Relaxed crystal structures

NdTaO4 (C2/c), relaxed in r2SCAN:
{"group": "C2/c", "cell": {"a": 7.166, "b": 11.296, "c": 5.132, "beta": 129.92}, "sites": [["Nd", "4e", 0, 0.1319, 0.25], ["Ta", "4e", 0, 0.5989, 0.25], ["O", "8f", 0.1503, 0.2939, 0.6607], ["O", "8f", 0.2351, 0.4685, 0.2007]]}

BiTaO4 (P-1), relaxed in r2SCAN:
{"group": "P-1", "cell": {"a": 5.594, "b": 7.7, "c": 7.794, "alpha": 102.68, "beta": 90.12, "gamma": 93.51}, "sites": [["Bi", "2i", 0.2129, 0.1666, 0.3853], ["Bi", "2i", 0.2679, 0.1188, 0.8799], ["Ta", "2i", 0.2583, 0.6747, 0.308], ["Ta", "2i", 0.2752, 0.6571, 0.8067], ["O", "2i", 0.0449, 0.8478, 0.856], ["O", "2i", 0.0625, 0.8925, 0.3273], ["O", "2i", 0.0575, 0.4556, 0.7813], ["O", "2i", 0.2062, 0.6703, 0.5493], ["O", "2i", 0.3414, 0.6834, 0.053], ["O", "2i", 0.4252, 0.4522, 0.2713], ["O", "2i", 0.4564, 0.1662, 0.6355], ["O", "2i", 0.4893, 0.1063, 0.1784]]}
